Relaxed structures from a DFT study of one N2 molecule in hydrogenated amorphous silicon nitride (SiN:H) with 20% H (modelled as Si44N62H26)

They can include metastable forms, forms that only their symmetry keeps from distorting, and reference structures, such as a clean host or a free molecule. Many lattices were held, and may come from another functional. Learned potentials proposed many of the starting structures, and made any amorphous part.

A cell of the film with one added N2 (26 H, 64 N and 44 Si atoms), relaxed in r2SCAN+rVV10:
134
Lattice="11.0568 -0.1076 -0.2274 -0.1073 10.9765 0.3192 -0.229 0.3193 11.3428" pbc="T T T"
Si 3.032 9.098 0.367
H 2.938 6.749 0.5
N 1.816 1.229 0.566
N 5.543 1.522 0.776
N 3.572 7.493 0.811
N 4.354 10.069 0.805
N 8.617 0.911 1.04
Si 4.715 3.004 0.986
N 6.069 4.117 1.026
N 8.856 4.023 1.061
H 1.253 4.454 1.178
Si 0.719 10.862 1.222
N 0.745 3.606 1.435
N 1.789 9.528 1.494
Si 6.963 0.975 1.594
Si 1.905 2.376 1.817
H 10.117 8.84 1.84
Si 10.326 3.941 1.939
N 3.394 3.213 2.047
N 10.966 0.17 2.149
Si 7.437 3.736 2.078
N 10.725 8.071 2.104
H 6.574 6.462 2.302
H 5.07 5.25 2.367
N 6.563 10.356 2.354
Si 9.541 1.071 2.523
Si 3.848 7.182 2.533
Si 4.906 10.009 2.477
H 7.308 9.703 2.558
N 7.056 2.154 2.849
N 10.639 5.391 2.765
Si 1.271 8.605 2.821
N 4.277 5.576 2.93
N 9.916 2.706 3.091
N 2.271 7.268 3.131
N 4.455 0.244 3.245
Si 10.124 6.961 3.196
N 4.874 8.425 3.226
N 1.951 1.518 3.328
Si 3.437 4.195 3.495
N 7.832 4.608 3.515
Si 7.22 6.193 3.599
N 8.535 7.319 3.671
Si 0.929 0.219 3.782
N 8.767 0.389 3.945
Si 3.482 1.4 4.064
H 2.247 7.039 4.119
Si 9.106 3.625 4.337
N 1.261 9.528 4.294
H 5.024 11.032 4.329
Si 7.387 1.438 4.433
N 1.943 4.534 4.363
N 4.226 2.998 4.527
Si 0.442 5.366 4.486
Si 5.623 8.256 4.838
N 6.113 6.608 4.928
N 0.225 7.047 4.875
H 1.887 3.772 5.046
N 10.281 4.498 5.25
Si 8.523 7.985 5.272
N 0.306 0.466 5.41
N 8.177 2.633 5.363
N 7.123 9.012 5.388
N 6.152 0.628 5.547
N 9.895 8.984 5.5
N 3.132 0.648 5.578
Si 0.499 8.601 5.623
Si 9.635 10.693 5.551
H 3.595 8.945 5.78
N 4.576 8.84 6.048
Si 4.703 3.715 6.065
H 3.795 4.864 6.132
N 8.388 6.53 6.252
Si 4.57 0.892 6.529
N 6.28 4.361 6.456
Si 6.715 6.065 6.495
Si 9.638 5.398 6.583
Si 7.023 10.28 6.555
Si 1.597 10.976 6.714
Si 7.581 3.295 6.822
N 8.621 10.863 6.919
N 1.248 3.347 7.137
N 1.435 9.164 7.086
N 4.445 2.463 7.255
H 0.803 5.902 7.517
N 8.769 4.285 7.551
N -0.149 6.199 7.694
N 7.364 1.945 7.835
Si 4.745 9.186 7.75
N 1.642 0.724 7.941
Si 8.799 0.944 7.923
H 10.059 1.716 7.89
H 3.899 5.521 7.855
N 6.205 6.791 8.029
N 6.423 9.708 8.053
N 4.044 10.714 8.069
N 0.845 3.521 8.159
H 9.349 3.77 8.208
H 0.729 0.873 8.364
N 3.702 8.026 8.528
H 9.187 8.345 8.594
Si 4.565 6.548 8.654
Si 2.012 8.556 8.742
Si 4.133 2.864 8.928
H 3.084 3.873 9.036
N 9.041 7.429 9.023
Si 10.505 6.527 9.075
Si 2.84 11.174 9.21
Si 6.82 2.248 9.427
Si 7.382 7.119 9.387
N 5.62 3.467 9.592
N 0.901 7.535 9.65
Si 6.979 10.197 9.669
N 3.626 1.437 9.845
N 8.546 11.113 9.778
N 6.236 0.611 9.996
N 10.156 5.193 10.149
N 2.348 9.758 10.051
N 8.221 2.87 10.203
N 7.388 5.618 10.283
N 4.662 6.012 10.274
N 6.856 8.578 10.308
H -0.105 4.686 10.552
Si 5.874 4.881 10.647
H 0.873 7.914 10.599
Si 8.648 4.519 10.696
Si 8.962 1.394 10.76
H 10.392 1.717 10.753
Si 4.805 0.75 10.931
H 2.041 1.717 11.01
H 4.436 6.726 10.98
H 3.76 3.621 11.091
H 6.944 8.443 11.317
H 10.616 10.602 11.296

A cell of the film with one added N2 (26 H, 64 N and 44 Si atoms), relaxed in r2SCAN+rVV10:
134
Lattice="11.0568 -0.1076 -0.2274 -0.1073 10.9765 0.3192 -0.229 0.3193 11.3428" pbc="T T T"
H 10.657 10.328 0.145
Si 3.018 9.137 0.36
H 2.961 6.777 0.489
N 1.754 1.261 0.572
N 5.542 1.556 0.785
N 3.567 7.536 0.815
N 4.331 10.108 0.822
Si 4.715 3.037 0.999
N 6.071 4.144 1.048
N 8.621 0.949 1.063
N 8.863 4.043 1.089
H 1.279 4.527 1.311
Si 0.664 10.898 1.268
N 0.759 3.661 1.464
N 1.749 9.559 1.465
Si 6.962 1.006 1.606
Si 1.898 2.406 1.825
H 10.112 8.836 1.824
Si 10.329 3.969 1.971
N 3.393 3.236 2.059
Si 7.441 3.761 2.102
N 10.73 8.087 2.119
N 10.961 0.209 2.206
H 6.592 6.487 2.315
N 6.573 10.377 2.338
H 5.076 5.283 2.388
Si 3.85 7.216 2.536
H 7.324 9.723 2.521
Si 4.918 10.031 2.476
Si 9.535 1.102 2.554
N 10.648 5.413 2.806
Si 1.271 8.642 2.816
N 7.057 2.178 2.868
N 4.272 5.609 2.937
N 9.921 2.733 3.118
N 2.274 7.307 3.134
N 4.483 0.277 3.233
Si 10.142 6.986 3.223
N 4.887 8.451 3.23
N 1.967 1.546 3.334
Si 3.443 4.223 3.508
N 7.846 4.636 3.536
Si 7.241 6.224 3.613
N 8.553 7.352 3.686
Si 0.944 0.257 3.808
H 5.14 0.076 4.012
N 8.77 0.419 3.973
Si 3.511 1.435 4.045
H 2.25 7.093 4.127
N 1.275 9.562 4.294
Si 9.116 3.649 4.364
N 1.951 4.551 4.395
Si 7.391 1.467 4.454
N 4.248 3.033 4.524
Si 0.452 5.39 4.528
Si 5.647 8.287 4.841
N 6.139 6.642 4.938
N 0.239 7.077 4.905
H 1.882 3.763 5.047
N 10.304 4.497 5.286
Si 8.551 8.014 5.287
N 0.328 0.5 5.434
N 8.176 2.664 5.385
N 7.148 9.039 5.403
N 3.173 0.669 5.546
N 9.919 9.022 5.53
N 6.161 0.654 5.55
Si 0.53 8.643 5.635
Si 9.649 10.733 5.578
H 3.615 8.979 5.776
N 4.597 8.874 6.044
Si 4.71 3.748 6.069
H 3.789 4.886 6.141
N 8.428 6.552 6.262
Si 4.586 0.923 6.522
N 6.28 4.404 6.455
Si 6.746 6.096 6.503
Si 9.66 5.395 6.619
Si 7.036 10.313 6.564
Si 1.648 11.034 6.708
Si 7.565 3.334 6.834
N 8.619 10.922 6.935
N 1.507 9.207 7.081
N 4.459 2.491 7.25
N 8.75 4.311 7.577
H 0.83 5.682 7.585
N -0.083 6.1 7.736
Si 4.762 9.219 7.744
N 7.324 1.991 7.843
N 1.746 0.886 7.883
Si 8.763 1.016 7.935
H 10.024 1.797 7.914
H 3.95 5.526 7.869
N 6.244 6.81 8.041
N 6.431 9.739 8.058
N 4.048 10.742 8.058
H 0.909 1.35 8.213
H 9.322 3.79 8.236
H 9.192 8.135 8.38
N 3.747 8.04 8.519
N 10.528 9.597 8.607
Si 4.605 6.564 8.66
Si 2.069 8.548 8.736
Si 2.961 0.244 8.882
Si 4.091 2.895 8.913
H 2.972 3.851 8.955
N 9.072 7.326 8.988
Si 10.564 6.468 9.103
Si 6.778 2.274 9.44
Si 7.415 7.113 9.397
N 8.577 0.231 9.479
N -0.208 10.504 9.542
N 5.576 3.505 9.595
N 0.982 7.479 9.652
Si 6.963 10.23 9.679
N 3.604 1.476 9.864
N 6.187 0.63 9.994
N 2.384 9.778 10.025
N 8.167 2.904 10.235
N 10.179 5.167 10.198
N 7.388 5.635 10.318
N 4.673 6.05 10.289
N 6.917 8.597 10.306
H 0.966 7.858 10.603
H 10.367 1.767 10.718
Si 8.642 4.532 10.725
H -0.092 4.701 10.738
Si 5.869 4.904 10.666
Si 8.937 1.439 10.775
Si 4.781 0.786 10.947
H 2.002 1.718 11.023
H 4.467 6.782 10.981
H 3.754 3.665 11.109
H 7.025 8.466 11.314

A cell of the film with one added N2 (26 H, 64 N and 44 Si atoms), relaxed in r2SCAN+rVV10:
134
Lattice="11.0568 -0.1076 -0.2274 -0.1073 10.9765 0.3192 -0.229 0.3193 11.3428" pbc="T T T"
Si 3.019 9.061 0.394
H 2.926 6.711 0.526
N 1.805 1.19 0.594
N 5.531 1.484 0.804
N 3.559 7.455 0.838
N 4.342 10.031 0.832
Si 4.704 2.966 1.014
N 8.606 0.872 1.067
N 8.845 3.984 1.089
N 6.059 4.078 1.054
H 1.245 4.421 1.218
Si 0.707 10.823 1.25
N 0.735 3.57 1.462
N 1.778 9.49 1.523
Si 6.951 0.936 1.621
Si 1.894 2.339 1.845
H 10.106 8.8 1.87
Si 10.315 3.902 1.967
N 3.383 3.174 2.076
Si 7.426 3.696 2.105
N 10.714 8.031 2.132
N 10.953 0.129 2.178
H 6.563 6.422 2.33
H 5.059 5.211 2.394
N 6.552 10.317 2.38
Si 4.895 9.97 2.503
Si 9.529 1.031 2.551
Si 3.836 7.143 2.56
H 7.297 9.664 2.585
N 10.629 5.351 2.795
Si 1.26 8.566 2.849
N 7.045 2.114 2.876
N 4.265 5.537 2.957
N 9.905 2.667 3.118
Si 10.113 6.921 3.225
N 2.259 7.229 3.159
N 4.445 0.204 3.272
N 4.863 8.386 3.253
N 1.941 1.477 3.353
Si 3.427 4.156 3.524
N 7.822 4.569 3.543
Si 7.21 6.154 3.627
N 8.525 7.279 3.699
Si 0.918 0.18 3.81
N 8.755 0.35 3.973
Si 3.472 1.361 4.091
H 2.237 7.001 4.148
N 1.251 9.489 4.322
Si 9.096 3.585 4.365
N 1.933 4.495 4.393
H 5.014 10.993 4.356
Si 7.376 1.399 4.461
Si 0.433 5.327 4.516
N 4.217 2.959 4.554
N 0.214 7.008 4.904
Si 5.611 8.216 4.865
N 6.102 6.568 4.955
H 1.879 3.737 5.08
N 10.271 4.458 5.279
Si 8.511 7.946 5.3
N 0.294 0.428 5.437
N 8.167 2.594 5.391
N 7.112 8.973 5.415
N 9.884 8.945 5.527
N 3.121 0.61 5.605
N 6.141 0.589 5.574
Si 9.623 10.654 5.578
Si 0.488 8.562 5.652
H 3.584 8.909 5.805
Si 4.693 3.675 6.092
N 4.565 8.801 6.075
H 3.786 4.825 6.158
N 8.376 6.49 6.28
N 6.27 4.321 6.484
Si 6.703 6.025 6.523
Si 4.559 0.853 6.556
Si 9.627 5.36 6.612
Si 7.011 10.241 6.582
Si 1.586 10.939 6.742
Si 7.571 3.255 6.85
N 8.609 10.823 6.946
N 1.423 9.127 7.115
N 1.23 3.351 7.204
N 4.435 2.424 7.282
H 0.791 5.867 7.545
N 8.758 4.247 7.579
N -0.161 6.163 7.723
Si 4.732 9.147 7.777
H 10.047 1.673 7.918
N 7.353 1.905 7.862
H 3.886 5.483 7.882
N 1.631 0.691 7.967
Si 8.787 0.904 7.951
N 6.193 6.752 8.056
N 6.411 9.67 8.08
N 4.031 10.676 8.096
N 0.806 3.469 8.226
H 9.335 3.735 8.242
H 0.718 0.837 8.391
N 3.689 7.988 8.556
H 9.174 8.308 8.622
Si 4.552 6.509 8.682
Si 2 8.519 8.771
Si 4.122 2.825 8.954
H 3.075 3.836 9.063
Si 10.492 6.49 9.104
N 9.028 7.391 9.052
Si 2.828 11.137 9.237
Si 7.369 7.08 9.415
Si 6.808 2.209 9.454
N 5.609 3.429 9.619
N 0.888 7.499 9.678
Si 6.966 10.158 9.697
N 8.533 11.073 9.806
N 3.615 1.399 9.87
N 6.224 0.572 10.023
N 2.336 9.722 10.079
N 8.209 2.831 10.231
N 10.144 5.156 10.178
N 7.377 5.579 10.311
N 4.651 5.973 10.302
N 6.843 8.539 10.336
H -0.115 4.654 10.59
H 0.859 7.879 10.627
Si 8.636 4.48 10.725
Si 5.863 4.842 10.675
Si 8.95 1.355 10.788
H 10.38 1.679 10.78
Si 4.792 0.712 10.958
H 1.999 1.696 11.028
H 4.424 6.688 11.008
H 3.749 3.584 11.119
H 6.93 8.404 11.345
H 10.606 10.565 11.323

A cell of the film with one added N2 (26 H, 64 N and 44 Si atoms), relaxed in r2SCAN+rVV10:
134
Lattice="10.9457 0.0126 0.1342 0.0137 10.8447 -0.291 0.1327 -0.2902 11.6509" pbc="T T T"
N 7.643 4.158 0.01
Si 2.063 7.413 -0.015
N 9.9 9.198 0.017
Si 4.759 0.763 0.1
N 3.566 6.462 0.224
N 4.505 4.022 0.292
N 9.457 6.439 0.371
N 6.522 6.563 0.421
N 0.946 3.101 0.503
H 1.923 2.763 0.556
Si 6.136 3.342 0.577
Si 7.955 5.658 0.829
H 7.986 -0.011 0.975
Si 0.06 1.703 1.038
Si 10.167 7.877 1.12
N 5.043 8.718 1.222
N 1.169 0.358 1.284
N 0.969 7.552 1.31
Si 3.819 5.248 1.426
H 1.764 4.214 1.64
N 4.666 0.6 1.811
Si 5.87 7.34 1.825
H 3.213 2.644 1.978
N 2.418 4.767 2.227
Si 4.439 9.933 2.312
H 9.055 2.111 2.416
N 5.852 3.212 2.361
H 9.42 8.022 2.362
H 7.483 8.805 2.412
N 7.749 5.299 2.522
N 5.04 5.916 2.532
N 10.059 2.067 2.606
Si 4.425 2.15 2.598
N 2.8 9.532 2.623
Si 1.502 10.666 2.576
Si 1.633 8.199 2.791
N 6.948 8.111 2.945
H 8.585 4.981 3.011
N 0.426 9.405 3.089
Si 6.211 4.754 3.159
H 0.209 5.15 3.554
Si 1.692 5.173 3.701
N 1.254 1.206 3.845
N 2.108 6.912 3.862
N 5.208 10.121 3.868
Si 10.47 1.482 4.189
N 3.974 1.84 4.239
H 9.383 7.515 4.236
Si 6.248 8.836 4.342
N 9.306 0.161 4.452
H 4.821 7.03 4.496
Si 10.355 9.631 4.522
H 2.546 7.257 4.713
Si 2.345 2.14 4.875
N 2.05 3.903 4.908
N 6.235 4.687 4.912
Si 5.153 0.823 4.987
N 6.711 1.559 5.003
N 9.638 8.168 4.975
N 5.526 7.455 5.112
N 7.323 9.548 5.449
Si 7.921 0.343 5.516
H 8.847 4.316 5.487
Si 6.755 3.197 5.711
H 1.465 4.062 5.736
N 10.659 2.054 5.835
N 0.262 10.09 5.795
N 8.408 3.491 5.876
Si 6.351 6.188 5.939
H 3.046 9.658 5.942
Si 8.422 8.351 6.161
N 0.78 6.74 6.282
N 2.116 1.329 6.479
H 0.251 9.396 6.533
N 4.719 0.799 6.62
N 7.913 6.749 6.555
Si 0.477 0.813 6.697
Si 9.345 2.447 6.824
H 5.222 8.863 6.848
Si 3.217 0.09 6.955
N 0.927 7.585 6.994
N 8.43 0.94 7.063
H 9.913 5.208 7.074
N 6.071 3.185 7.34
H 3.087 6.168 7.337
N 5.613 5.924 7.453
N 8.951 9.065 7.612
Si 8.867 5.908 7.849
Si 5.245 1.811 7.94
N 5.17 8.713 7.852
H 9.868 3.07 8.03
H 1.062 5.148 8.144
Si 9.006 -0.13 8.338
N 3.171 6.529 8.291
N 10.598 0.546 8.397
Si 6.25 4.623 8.351
Si 4.795 7.144 8.409
H 8.544 8.583 8.416
H 7.768 2.41 8.517
N 3.332 -0.129 8.66
N 6.071 0.586 8.813
N 7.912 4.85 8.823
Si 4.997 10.126 8.795
H 10.234 7.583 8.887
N 4.096 2.424 9.127
N 9.695 6.752 9.118
Si 1.991 5.658 9.169
H 1.517 9.571 9.205
N 8.01 2.322 9.497
Si 2.939 1.262 9.608
N 1.353 1.931 9.61
N 8.357 10.553 9.724
Si 0.227 0.682 9.844
N 5.341 4.723 9.782
N 1.068 10.08 9.964
Si 7.151 0.975 10.075
Si 8.585 3.774 10.096
N 2.414 4.292 10.146
N 5.163 7.368 10.065
Si 4.05 3.728 10.241
N 10.351 4.176 10.268
N 1.105 6.561 10.374
Si 0.973 3.357 10.495
Si 10.406 5.94 10.49
N 5.268 9.935 10.506
Si 5.321 5.974 10.978
H 10.847 8.976 11.03
N 3.269 0.754 11.222
Si 4.636 8.533 11.21
N 2.908 8.692 11.3
Si 2.167 10.257 11.288
Si 9.151 10.347 11.278
N 10.206 0.915 11.441
N 6.237 1.517 11.454

A cell of the film with one added N2 (26 H, 64 N and 44 Si atoms), relaxed in r2SCAN+rVV10:
134
Lattice="10.9457 0.0126 0.1342 0.0137 10.8447 -0.291 0.1327 -0.2902 11.6509" pbc="T T T"
N 7.651 4.16 0.015
Si 2.081 7.42 -0.013
N 9.924 9.193 0.029
Si 4.763 0.773 0.118
N 3.594 6.472 0.2
N 4.493 4.014 0.286
N 9.458 6.433 0.364
N 6.533 6.559 0.446
H 1.962 2.74 0.497
N 0.989 3.095 0.453
Si 6.133 3.348 0.583
Si 7.964 5.654 0.843
H 8.029 0.003 0.994
Si 0.101 1.698 1.025
Si 10.181 7.862 1.125
N 5.065 8.726 1.236
N 1.189 0.334 1.281
N 0.985 7.523 1.309
Si 3.828 5.259 1.409
H 1.782 4.231 1.524
N 4.635 0.599 1.829
Si 5.875 7.339 1.845
H 3.188 2.668 2.005
N 2.388 4.81 2.143
Si 4.427 9.92 2.331
H 9.107 2.187 2.395
N 5.835 3.219 2.368
H 9.418 7.982 2.361
H 7.5 8.786 2.446
N 7.747 5.291 2.534
N 5.031 5.917 2.539
N 10.099 2.044 2.6
Si 4.405 2.158 2.606
N 2.796 9.459 2.644
Si 1.486 10.578 2.556
Si 1.609 8.129 2.819
N 6.949 8.1 2.974
H 8.58 5.009 3.05
N 0.4 9.335 3.074
Si 6.203 4.759 3.173
H 0.068 5.116 3.32
Si 1.541 5.106 3.571
N 1.231 1.071 3.853
N 1.94 6.82 3.916
N 5.203 10.127 3.886
Si 10.469 1.415 4.176
N 3.957 1.851 4.25
H 9.409 7.451 4.287
Si 6.238 8.832 4.359
N 9.31 0.104 4.46
Si 10.37 9.574 4.537
H 4.715 7.084 4.64
N 1.74 3.742 4.666
Si 2.289 2.059 4.822
N 6.247 4.687 4.932
H 2.134 7.111 4.872
Si 5.155 0.839 4.995
N 6.724 1.558 5.009
N 9.666 8.114 5.016
N 5.521 7.465 5.148
H 1.02 3.821 5.393
Si 7.926 0.32 5.524
H 8.875 4.319 5.523
N 7.331 9.529 5.46
Si 6.786 3.198 5.723
N 10.658 1.972 5.83
N 0.304 9.998 5.812
N 8.444 3.47 5.866
Si 6.352 6.195 5.961
H 3.119 9.64 5.968
Si 8.431 8.333 6.176
N 3.461 4.997 6.284
N 2.114 1.278 6.452
H 0.238 9.29 6.539
N 4.737 0.834 6.633
N 7.927 6.729 6.553
Si 0.489 0.74 6.694
Si 9.365 2.411 6.822
N 3.379 4.063 6.883
H 5.397 8.915 6.869
Si 3.251 0.088 6.962
H 9.965 5.237 7.039
N 8.434 0.92 7.071
N 6.112 3.206 7.362
N 5.65 5.967 7.503
H 2.755 7.062 7.484
N 8.947 9.055 7.626
Si 8.907 5.908 7.835
N 5.256 8.76 7.862
Si 5.276 1.832 7.958
H 9.898 3.051 8.015
H 1.082 5.415 8.041
Si 9.007 -0.144 8.354
N 10.608 0.52 8.395
Si 6.291 4.651 8.373
N 3.144 6.841 8.404
Si 4.844 7.21 8.429
H 8.584 8.554 8.44
H 7.794 2.409 8.533
N 3.365 -0.123 8.668
N 6.106 0.606 8.823
N 7.956 4.856 8.828
H 10.321 7.549 8.838
Si 5.035 10.152 8.81
Si 2.002 5.782 9.138
N 9.731 6.762 9.099
N 4.144 2.418 9.169
H 1.565 9.578 9.198
N 8.04 2.323 9.513
Si 2.968 1.267 9.612
N 1.382 1.935 9.577
N 8.371 10.552 9.744
Si 0.257 0.68 9.832
N 5.36 4.749 9.788
N 2.428 4.344 10.033
N 1.098 10.077 9.953
Si 7.174 0.982 10.099
Si 8.612 3.777 10.106
N 5.247 7.4 10.08
Si 4.06 3.757 10.226
N 10.376 4.185 10.251
Si 1.003 3.377 10.442
N 1.097 6.582 10.395
Si 10.415 5.948 10.49
N 5.284 9.954 10.521
Si 5.354 6.001 10.98
H 10.863 8.954 11.032
N 3.275 0.76 11.229
Si 4.666 8.545 11.222
N 2.935 8.695 11.312
Si 2.19 10.251 11.282
Si 9.182 10.347 11.288
N 10.243 0.911 11.432
N 6.252 1.516 11.479

A cell of the film with one added N2 (26 H, 64 N and 44 Si atoms), relaxed in r2SCAN+rVV10:
134
Lattice="10.9457 0.0126 0.1342 0.0137 10.8447 -0.291 0.1327 -0.2902 11.6509" pbc="T T T"
Si 2.034 7.433 0.032
Si 4.731 0.784 0.148
N 7.613 4.179 0.057
N 9.873 9.219 0.064
N 4.476 4.043 0.339
N 3.537 6.483 0.271
N 9.427 6.46 0.417
N 6.493 6.584 0.467
H 1.894 2.784 0.603
N 0.918 3.122 0.55
Si 6.108 3.363 0.624
Si 7.926 5.679 0.876
H 7.958 0.009 1.022
Si 0.032 1.724 1.085
Si 10.138 7.898 1.167
N 1.14 0.378 1.331
N 5.014 8.739 1.269
N 0.94 7.572 1.357
Si 3.791 5.269 1.473
H 1.735 4.235 1.686
N 4.638 0.62 1.859
Si 5.841 7.361 1.872
H 3.185 2.665 2.024
N 2.389 4.788 2.274
N 5.824 3.232 2.408
H 9.391 8.041 2.408
Si 4.41 9.953 2.36
H 9.026 2.13 2.463
H 7.45 8.829 2.456
Si 4.397 2.171 2.645
N 7.72 5.321 2.568
N 5.011 5.936 2.579
Si 1.473 10.687 2.623
N 10.03 2.087 2.653
N 2.771 9.552 2.67
Si 1.603 8.219 2.838
N 6.919 8.133 2.991
H 8.556 5.009 3.06
N 0.396 9.425 3.134
Si 6.183 4.775 3.206
H 0.179 5.167 3.599
Si 1.662 5.192 3.748
N 1.226 1.228 3.891
N 2.076 6.932 3.91
N 5.179 10.142 3.916
Si 10.441 1.502 4.235
N 3.945 1.861 4.286
H 9.354 7.533 4.283
Si 6.22 8.857 4.389
N 9.277 0.183 4.499
H 4.792 7.052 4.544
Si 10.324 9.651 4.567
H 2.509 7.277 4.764
Si 2.316 2.16 4.922
Si 5.124 0.843 5.034
N 2.021 3.923 4.955
N 6.207 4.707 4.958
N 9.61 8.187 5.02
N 6.683 1.579 5.05
N 5.499 7.476 5.158
H 8.819 4.335 5.533
N 7.295 9.569 5.496
Si 7.892 0.363 5.564
Si 6.726 3.217 5.758
H 1.439 4.083 5.785
N 0.228 10.114 5.838
N 10.629 2.074 5.881
N 8.379 3.512 5.925
Si 6.323 6.208 5.986
H 3.013 9.68 5.991
Si 8.395 8.371 6.208
N 0.749 6.754 6.333
N 2.086 1.35 6.527
N 7.886 6.769 6.601
H 0.278 9.405 6.559
Si 0.447 0.835 6.744
N 4.69 0.819 6.667
Si 9.316 2.468 6.871
H 5.195 8.884 6.895
Si 3.188 0.112 7.003
N 0.892 7.603 7.04
N 8.402 0.96 7.11
H 9.884 5.227 7.122
N 6.042 3.206 7.387
H 3.062 6.184 7.384
N 5.585 5.945 7.5
N 8.92 9.084 7.66
Si 8.838 5.928 7.896
N 5.141 8.734 7.899
Si 5.216 1.832 7.987
H 9.84 3.09 8.077
H 1.034 5.166 8.191
N 3.142 6.55 8.337
Si 8.979 -0.112 8.383
N 10.571 0.567 8.444
Si 6.221 4.644 8.398
Si 4.767 7.164 8.456
H 8.508 8.604 8.463
H 7.74 2.43 8.563
N 3.303 -0.108 8.707
Si 4.968 10.147 8.842
N 6.042 0.606 8.86
N 7.883 4.87 8.87
H 10.204 7.604 8.934
N 4.067 2.445 9.175
Si 1.962 5.679 9.216
N 9.667 6.772 9.164
H 1.488 9.593 9.251
N 7.98 2.344 9.544
Si 2.91 1.283 9.656
N 1.325 1.952 9.658
N 5.312 4.745 9.829
N 8.329 10.574 9.771
Si 0.198 0.704 9.892
N 1.04 10.102 10.011
Si 7.123 0.996 10.122
Si 8.557 3.795 10.143
N 5.134 7.388 10.111
N 2.386 4.313 10.195
Si 4.021 3.748 10.289
N 10.322 4.197 10.314
N 1.076 6.582 10.42
Si 0.944 3.378 10.543
Si 10.377 5.96 10.536
N 5.239 9.955 10.553
Si 5.292 5.994 11.025
H 10.82 8.995 11.077
N 3.24 0.775 11.269
Si 4.607 8.554 11.256
N 2.879 8.712 11.347
Si 2.139 10.278 11.335
Si 9.123 10.367 11.324
N 10.178 0.937 11.489
N 6.209 1.537 11.501

A cell of the film with one added N2 (26 H, 64 N and 44 Si atoms), relaxed in r2SCAN+rVV10:
134
Lattice="10.9457 0.0126 0.1342 0.0137 10.8447 -0.291 0.1327 -0.2902 11.6509" pbc="T T T"
Si 2.054 7.417 -0.024
Si 4.786 0.754 0.085
N 9.406 6.537 0.247
N 4.512 4.064 0.255
N 3.529 6.454 0.251
N 6.464 6.527 0.4
N 9.938 9.37 0.361
H 1.993 2.827 0.538
N 1.013 3.151 0.478
Si 6.147 3.36 0.54
H 10.786 9.881 0.646
Si 7.937 5.683 0.772
H 7.934 0.188 0.9
Si 0.128 1.759 1.047
Si 10.168 7.845 1.168
N 5.044 8.704 1.201
N 1.204 0.368 1.292
N 0.978 7.517 1.313
Si 3.814 5.25 1.445
H 1.756 4.262 1.657
N 4.685 0.589 1.798
Si 5.864 7.327 1.813
H 3.25 2.648 1.962
N 5.873 3.222 2.323
N 2.424 4.772 2.27
Si 4.463 9.917 2.302
H 9.143 2.216 2.436
H 7.503 8.797 2.352
N 7.757 5.321 2.467
N 5.039 5.913 2.54
H 9.504 7.713 2.464
Si 4.461 2.145 2.582
N 10.141 2.102 2.63
N 2.828 9.492 2.634
Si 1.548 10.645 2.584
Si 1.636 8.161 2.806
N 6.975 8.108 2.901
H 8.601 5.141 3.007
Si 6.233 4.76 3.135
N 0.447 9.391 3.072
H 0.195 5.018 3.578
Si 1.676 5.134 3.743
N 5.253 10.116 3.848
N 1.316 1.182 3.855
N 1.991 6.886 3.958
Si 10.535 1.473 4.2
N 4.025 1.839 4.227
H 9.516 7.491 4.27
Si 6.298 8.831 4.311
N 9.382 0.147 4.469
H 4.756 7.109 4.592
Si 10.431 9.616 4.55
Si 2.402 2.124 4.885
N 2.09 3.881 4.942
N 6.29 4.68 4.886
H 2.094 7.261 4.903
Si 5.206 0.815 4.968
N 6.765 1.549 4.977
N 9.741 8.141 5.021
N 5.574 7.468 5.098
H 8.916 4.262 5.419
N 7.387 9.535 5.417
Si 7.976 0.335 5.502
Si 6.808 3.188 5.688
N 10.722 2.031 5.848
H 1.529 4.019 5.791
N 0.393 10.052 5.804
N 8.464 3.467 5.853
Si 6.382 6.188 5.911
H 3.129 9.641 5.919
Si 8.475 8.344 6.153
N 2.184 1.316 6.482
N 7.953 6.736 6.505
H 0.313 9.349 6.534
N 4.782 0.789 6.605
Si 0.549 0.793 6.707
Si 9.397 2.431 6.817
Si 3.284 0.067 6.941
H 9.975 5.193 6.929
H 5.443 8.875 6.865
N 8.467 0.935 7.054
H 2.982 6.347 7.191
N 6.123 3.188 7.319
N 5.631 5.932 7.425
N 9.011 9.098 7.57
Si 8.942 5.875 7.743
N 5.238 8.719 7.848
Si 5.295 1.809 7.922
H 9.902 3.077 8.019
H 1.063 5.252 8.037
N 3.125 6.637 8.162
Si 9.051 -0.119 8.331
Si 6.293 4.643 8.322
N 10.642 0.563 8.389
Si 4.779 7.155 8.354
H 9.033 8.486 8.384
H 7.788 2.433 8.481
N 3.374 -0.144 8.648
H 10.629 7.315 8.59
N 6.114 0.581 8.808
N 7.972 4.885 8.779
Si 5.036 10.124 8.789
N 9.878 6.723 8.942
N 4.127 2.409 9.097
Si 2.009 5.711 9.079
H 1.458 9.528 9.237
N 8.014 2.363 9.466
Si 2.966 1.251 9.585
N 1.39 1.948 9.599
N 5.371 4.719 9.744
N 7.539 7.774 9.704
Si 0.252 0.705 9.847
N 8.437 -0.212 10.014
N 2.447 4.328 10.039
N 5 7.32 10.045
N 1.077 10.115 9.973
Si 7.193 1.004 10.061
Si 8.622 3.8 10.063
Si 4.07 3.729 10.181
N 10.387 4.2 10.254
N 1.139 6.573 10.335
Si 10.448 5.973 10.421
Si 1.018 3.39 10.456
N 5.282 9.911 10.5
N 7.745 8.284 10.671
Si 5.249 5.939 10.974
N 3.299 0.757 11.206
Si 4.601 8.525 11.198
N 2.89 8.705 11.319
Si 2.186 10.273 11.27
Si 9.174 10.427 11.317
N 6.245 1.53 11.427
N 10.26 0.969 11.469
N 7.792 3.886 11.617
